Relaxed structures: amorphous Ge40As18S42

A learned potential made each cell by melting and quenching, and set its density. DFT then relaxed only the atoms.

A cell of the glass (As14Ge32S33), relaxed in r2SCAN-D3:
79
Lattice="12.5662 0 0 0 12.5662 0 0 0 12.5662" pbc="T T T"
Ge 4.505 4.898 0.173
As 5.846 2.783 0.287
Ge 11.068 4.954 0.365
As 2.799 12.145 0.449
As 10.904 2.26 0.546
S 0.84 5.246 0.541
Ge 8.74 8.163 0.587
Ge 5.263 8.988 0.699
S 7.86 5.654 0.769
Ge 2.166 1.885 0.971
S 2.995 8.811 1.439
Ge 5.755 6.55 1.582
S 0.034 1.547 1.902
Ge 6.924 11.774 2.009
Ge 9.227 1.558 2.232
S 9.116 11.872 2.362
Ge 7.023 2.661 2.49
As 2.882 10.729 2.619
Ge 0.224 8.446 2.694
S 6.007 9.927 2.739
S 0.636 10.732 2.797
S 2.998 2.763 2.905
S 5.881 0.816 3.15
S 9.282 5.479 3.675
S 5.707 6.007 3.733
Ge 8.351 7.565 3.663
Ge 0.94 2.667 3.766
S 10.588 8.875 3.765
S 12.47 4.58 4.182
S 9.965 2.147 4.319
Ge 7.376 4.427 4.398
Ge 1.376 7.788 4.958
S 0.726 1 5.213
S 3.449 8.39 5.52
As 1.402 5.395 5.661
Ge 10.224 9.147 5.935
Ge 9.084 1.174 6.135
S 3.747 2.626 6.182
S 8.441 7.823 6.244
S 6.886 1.427 6.623
Ge 6.544 9.514 6.621
Ge 9.481 11.37 6.833
Ge 2.162 1.293 6.948
S 5.339 5.489 6.917
As 12.469 8.5 6.988
Ge 3.954 7.204 7.388
As 2.794 11.541 7.363
As 12.441 6.074 7.513
As 8.639 4.413 7.644
As 10.357 2.643 7.669
S 11.485 11.605 7.872
Ge 4.508 3.714 8.02
S 7.781 10.871 8.17
Ge 6.843 2.878 8.328
S 5.366 8.555 8.448
As 0.846 2.507 8.618
Ge 2.006 6.29 8.754
As 9.048 8.13 9.313
Ge 0.446 9.29 9.34
Ge 4.552 11.431 9.275
S 9.653 1.621 9.566
Ge 2.55 3.98 9.557
As 1.936 11.289 9.603
Ge 9.338 5.674 9.703
Ge 11.178 0.035 9.838
S 4.412 1.09 10.078
S 1.846 7.83 10.346
As 0.837 0.858 10.408
S 11.159 4.749 10.553
Ge 10.893 9.151 10.623
S 5.231 5.746 10.751
S 7.728 8.48 11.066
S 7.334 2.952 11.196
Ge 7.385 5.284 11.165
S 10.412 11.229 11.397
Ge 2.294 3.96 12.095
Ge 4.876 0.578 12.203
S 6.735 11.945 12.317
S 10.972 8.011 12.546

A cell of the glass (As14Ge31S33), relaxed in r2SCAN-D3:
78
Lattice="12.5146 0 0 0 12.5146 0 0 0 12.5146" pbc="T T T"
Ge 8.73 9.535 0.092
Ge 10.54 3.625 0.398
S 9.643 1.173 0.539
As 3.812 12.324 0.671
Ge 8.439 7.255 0.947
As 1.058 9.583 1.04
As 4.368 5.633 1.051
Ge 7.417 1.907 1.211
As 10.811 6.611 1.18
As 1.878 5.4 1.32
Ge 5.861 11.061 1.4
S 9.818 10.441 1.834
Ge 11.44 8.856 2.038
Ge 1.487 3.098 2.639
S 11.658 3.298 2.579
S 7.958 3.592 2.655
As 7.073 0.095 2.797
Ge 2.782 11.771 2.884
Ge 6.956 7.174 3.012
S 5.843 9.393 2.993
As 2.195 9.321 3.233
Ge 10.641 5.347 3.457
Ge 4.83 0.717 3.761
S 1.237 0.547 3.871
S 0.254 6.334 4.054
Ge 11.588 12.098 4.079
As 12.448 9.634 4.158
S 4.946 2.94 4.424
S 8.604 7.825 4.487
Ge 7.836 10.036 4.547
Ge 7.15 3.103 4.779
Ge 1.535 4.566 4.851
S 5.02 6.748 5.592
S 7.946 1.205 5.718
S 4.652 12.094 5.703
Ge 11.922 7.594 5.837
S 7.772 4.771 6.12
Ge 4.563 9.097 6.171
Ge 3.161 5.857 6.264
S 11.66 12.4 6.446
S 1.696 7.744 6.562
S 0.452 3.845 6.723
As 7.034 9.346 6.825
Ge 6.241 0.414 6.993
Ge 11.337 5.393 7.199
As 1.24 11.782 7.151
As 9.445 3.66 7.287
As 3.314 2.258 7.552
S 7.146 11.25 8.118
Ge 10.294 11.005 8.237
S 5.324 1.846 8.454
Ge 3.078 4.653 8.48
S 4.114 9.122 8.561
As 1.41 1.176 8.751
Ge 2.077 8.356 8.754
S 8.649 7.216 9.021
As 0.425 10.279 8.988
S 10.485 0.561 9.306
S 11.812 6.253 9.263
S 8.839 3.691 9.383
S 5.096 5.063 9.632
Ge 1.495 6.12 9.948
Ge 6.622 7.419 10.075
Ge 9.466 5.679 10.511
Ge 1.482 11.93 10.497
S 10.176 10.145 10.968
S 12.099 3.215 11.272
S 3.001 2.69 11.366
S 3.318 11.006 11.421
Ge 10.589 12.344 11.373
Ge 4.8 4.035 11.651
Ge 1.448 4.265 11.735
S 6.521 2.499 11.758
S 7.305 5.993 11.985
S 6.87 10.626 11.982
S 0.134 12.48 12.244
Ge 1.757 7.486 12.409
S 4.081 7.571 12.457

A cell of the glass (As14Ge31S33), relaxed in r2SCAN-D3:
78
Lattice="12.5146 0 0 0 12.5146 0 0 0 12.5146" pbc="T T T"
Ge 0.385 1.476 0.023
S 1.091 6.099 0.161
As 4.716 1.812 0.308
Ge 7.123 6.535 0.498
S 3.229 8.706 1.146
Ge 8.514 2.737 1.155
S 11.428 10.569 1.22
S 1.894 12.419 1.25
S 9.664 4.687 1.283
As 2.925 3.137 1.415
S 5.637 11.355 1.564
Ge 10.117 1.035 1.792
Ge 2.437 6.687 1.933
As 4.377 5.099 1.954
Ge 4.769 9.553 2.522
Ge 0.846 10.645 2.556
S 6.207 7.803 2.715
S 7.03 2.781 2.825
As 11.961 2.291 2.859
S 11.531 6.759 3.091
S 8.998 12.138 3.156
Ge 9.964 5.054 3.473
Ge 5.083 12.41 3.474
Ge 3.517 1.901 3.563
Ge 8.231 8.177 3.907
Ge 0.289 0.27 3.969
Ge 7.335 0.849 4.002
Ge 10.773 8.854 3.997
Ge 1.174 7.077 4.171
S 4.011 10.622 4.363
S 8.3 5.968 4.639
As 10.537 3.033 4.693
S 1.394 4.706 4.736
S 4.733 3.371 4.874
S 2.02 1.218 5.11
S 7.182 9.496 5.338
S 11.367 12.256 5.81
Ge 3.316 4.634 5.975
S 7.755 1.487 6.119
Ge 11.892 4.52 6.133
S 11.017 8.269 6.227
S 4.072 6.754 6.309
Ge 9.133 12.337 6.75
Ge 10.165 6.282 7.032
Ge 8.498 9.921 7.186
Ge 1.619 7.294 7.54
S 1.766 9.539 7.473
S 0.044 3.19 7.791
Ge 12.105 0.054 8.047
S 3.443 3.992 8.096
As 6.108 10.43 8.118
Ge 4.501 5.973 8.489
As 7.089 6.394 8.541
S 9.962 0.483 8.744
Ge 12.423 9.99 8.684
S 11.603 6.548 9.002
S 5.163 1.409 9.086
As 9.136 3.373 9.64
As 6.783 8.606 9.61
Ge 0.056 4.477 9.684
S 2.948 7.061 9.723
Ge 5.899 12.02 9.981
As 8.993 9.21 10.408
S 1.582 1.075 10.535
As 8.148 5.521 10.59
As 5.321 2.995 10.704
Ge 10.14 7.034 10.814
S 0.548 9.423 10.79
S 4.12 10.979 10.943
S 10.973 3.427 10.953
Ge 2.35 5.007 10.988
Ge 7.632 2.307 11.334
S 7.607 0.036 11.359
Ge 3.14 0.22 11.829
As 7.035 8.884 11.966
S 5.025 5.664 12.385
Ge 11.998 8.216 12.435
As 10.962 12.308 12.389

A cell of the glass (As14Ge32S33), relaxed in r2SCAN-D3:
79
Lattice="12.5662 0 0 0 12.5662 0 0 0 12.5662" pbc="T T T"
S 8.627 4.582 0.416
S 2.581 10.554 0.55
Ge 10.291 3.051 0.626
S 1.306 4.371 1.22
S 8.795 10.412 1.227
Ge 5.506 4.906 1.511
Ge 6.566 10.567 1.494
Ge 7.161 1.51 1.595
As 2.267 6.36 1.563
As 7.077 6.968 1.65
As 9.57 1.187 2.08
Ge 11.853 4.255 2.183
S 0.406 0.29 2.257
Ge 1.43 10.881 2.383
As 5.394 8.641 2.494
S 12.319 9.38 2.462
S 11.155 6.362 2.605
S 6.041 12.403 2.632
S 6.297 3.207 2.825
S 3.885 5.757 3.119
Ge 0.562 7.39 3.143
Ge 9.192 7.954 3.342
As 9.46 2.48 4.245
S 2.732 10.747 4.205
Ge 1.097 1.035 4.272
As 11.982 2.897 4.282
Ge 10.602 11.844 4.438
Ge 3.426 3.832 4.615
Ge 3.605 1.233 4.785
Ge 6.376 8.56 4.783
S 7.781 6.852 4.92
As 10.47 9.183 5.311
As 1.145 7.424 5.525
S 7.27 10.497 5.513
S 9.164 0.778 5.603
S 5.3 4.322 5.749
Ge 1.103 10.318 5.9
S 12.444 12.48 5.865
Ge 1.72 5.035 5.987
S 12.323 3.841 6.267
As 11.371 7.144 6.284
S 4.706 8.154 6.286
S 2.753 1.805 6.866
Ge 8.737 9.506 6.956
S 6.286 0.983 7.808
Ge 4.58 4.465 7.878
As 2.413 11.164 7.928
S 2.546 5.473 8.021
Ge 5.779 6.985 8.038
Ge 4.689 10.093 7.985
As 9.991 11.181 8.295
Ge 4.375 1.955 8.438
S 7.813 8.07 8.436
S 11.872 7.538 8.469
Ge 11.616 9.663 9.418
Ge 5.91 11.902 9.352
S 4.428 8.291 9.465
Ge 12.348 1.335 9.57
S 9.098 3.656 9.564
As 1.537 9.765 9.721
Ge 8.292 11.273 10.047
S 1.592 2.688 10.196
Ge 10.181 6.401 10.167
Ge 3.163 1.174 10.575
S 5.783 4.788 10.588
Ge 11.037 3.169 10.762
S 11.976 5.225 10.915
Ge 7.595 3.612 11.193
S 9.023 0.482 11.251
Ge 1.737 11.684 11.292
S 10.879 8.756 11.397
S 12.287 12.543 11.562
As 6.903 1.278 11.685
Ge 8.68 9.457 11.725
As 7.371 7.378 11.776
Ge 5.044 8.363 11.842
S 5.681 10.656 12.017
Ge 3.991 4.284 12.061
S 4.208 1.994 12.427

A cell of the glass (As14Ge31S33), relaxed in r2SCAN-D3:
78
Lattice="12.5146 0 0 0 12.5146 0 0 0 12.5146" pbc="T T T"
S 1.71 11.448 0.064
S 8.371 2.319 0.217
S 3.712 4.858 0.476
Ge 12.245 2.024 0.572
S 12.418 6.072 0.735
Ge 6.619 3.232 1.281
Ge 3.113 7.178 1.29
Ge 1.968 0.835 1.409
Ge 10.107 2.951 1.478
Ge 10.248 8.747 1.516
S 4.628 10.814 1.592
S 8.07 10.119 1.686
S 5.477 7.169 1.814
Ge 10.627 5.309 1.934
As 4.703 1.578 2.01
S 9.041 6.82 1.99
Ge 6.076 9.197 2.304
Ge 2.443 10.178 2.743
S 10.147 12.438 2.679
S 1.83 3.598 3.031
S 7.162 4.237 3.185
S 1.65 12.22 3.379
Ge 1.288 5.85 3.554
Ge 8.441 11.338 3.611
As 6.308 0.457 3.736
Ge 10.025 1.937 3.656
S 11.17 9.34 3.658
As 3.846 3.12 3.895
S 11.545 5.12 4.095
Ge 7.694 2.404 4.384
S 6.133 9.371 4.529
Ge 12.048 2.781 4.866
Ge 4.09 10.402 4.867
As 9.447 9.498 5.017
S 8.527 6.08 5.446
Ge 4.24 6.932 5.405
As 2.985 1.397 5.547
As 5.034 0.016 5.832
S 1.97 6.011 5.903
S 11.997 12.471 6.318
S 6.816 2.818 6.412
S 10.328 3.193 6.549
Ge 7.119 5.008 6.703
S 3.531 9.011 6.673
Ge 10.395 10.914 6.826
As 1.274 4.196 7.02
Ge 10.226 5.707 7.056
S 5.202 5.939 7.277
As 3.389 2.912 7.568
Ge 10.764 1.267 7.661
S 8.976 12.433 7.762
As 7.36 9.15 8.081
S 10.938 9.321 8.218
Ge 4.908 9.166 8.539
S 8.394 5.04 8.597
S 2.13 11.765 8.847
S 0.81 5.397 8.923
Ge 1.988 1.478 9.023
S 5.39 0.595 9.098
Ge 8.02 7.15 9.42
Ge 12.111 1.965 9.564
Ge 4.209 11.307 9.614
As 3.972 7.244 9.805
As 11.574 4.332 9.937
As 7.743 10.409 10.143
S 5.738 3.712 10.264
Ge 10.253 9.688 10.503
S 9.852 7.365 10.616
Ge 6.137 7.055 10.92
As 2.624 4.409 10.995
Ge 5.256 1.635 11.158
S 2.714 2.05 11.166
S 11.416 0.821 11.318
As 2.638 8.313 11.544
S 6.515 9.14 11.677
Ge 0.361 4.195 12.041
Ge 3.642 10.482 11.95
Ge 5.892 4.932 12.146

A cell of the glass (As14Ge31S33), relaxed in r2SCAN-D3:
78
Lattice="12.5146 0 0 0 12.5146 0 0 0 12.5146" pbc="T T T"
S 10.439 5.947 0.047
S 6.444 0.643 0.344
S 7.598 4.127 0.394
S 12.303 10.066 0.361
As 0.063 0.862 0.486
Ge 2.548 1.24 0.553
Ge 8.331 6.204 0.942
Ge 11.051 2.518 1.582
S 8.998 10.146 1.823
S 9.282 1.188 1.966
Ge 12.215 6.648 2.016
S 0.997 4.688 2.136
As 0.08 11.564 2.164
Ge 5.46 12.352 2.174
S 5.526 6.391 2.305
S 3.393 0.695 2.537
Ge 2.978 9.86 2.736
Ge 10.199 11.829 2.681
Ge 5.641 3.955 2.786
As 5.52 9.976 2.751
S 2.329 7.668 3.22
Ge 11.86 3.942 3.436
Ge 7.809 6.698 3.374
S 10.868 5.892 3.814
S 7.695 4.397 3.943
As 6.761 0.735 4.045
Ge 4.089 6.665 4.013
S 0.652 0.736 4.42
S 3.745 4.499 4.422
As 6.542 10.876 4.846
S 9.82 11.816 4.868
As 11.542 2.187 5.136
S 2.555 10.576 5.063
As 11.256 10.181 5.404
As 5.051 0.153 5.707
S 5.084 7.876 5.662
Ge 0.664 11.72 6.238
Ge 7.585 5.034 6.301
Ge 3.416 9.117 6.543
S 9.52 3.728 6.603
Ge 3.716 4.401 6.9
As 2.591 2.045 6.99
S 5.931 3.477 7.068
Ge 0.129 2.695 7.337
S 9.15 7.815 7.283
Ge 6.518 1.279 7.399
S 1.847 7.786 7.402
Ge 10.083 9.829 7.529
S 11.254 0.816 7.939
Ge 9.022 1.945 7.879
S 8.287 11.192 7.989
As 4.43 10.468 8.394
S 11.837 6.306 9.126
Ge 11.727 4.078 9.245
S 11.546 9.791 9.185
As 3.107 1.556 9.324
Ge 9.674 6.908 9.261
Ge 2.744 7.323 9.42
As 2.423 11.647 9.351
S 8.205 5.26 9.537
As 5.563 1.619 9.641
S 3.252 5.224 9.731
S 4.674 8.595 9.675
Ge 9.46 3.419 9.895
Ge 11.87 11.986 9.988
Ge 7.941 10.796 10.18
Ge 8.897 8.584 10.941
S 0.368 3.274 10.976
Ge 5.775 12.11 10.977
S 1.63 8.212 11.112
S 9.623 12.054 11.209
As 3.397 11.518 11.595
Ge 1.976 4.795 11.809
Ge 3.611 8.96 12.068
S 7.252 7.734 12.159
S 3.523 3.084 12.438
Ge 9.775 3.734 12.355
Ge 10.149 10.087 12.43
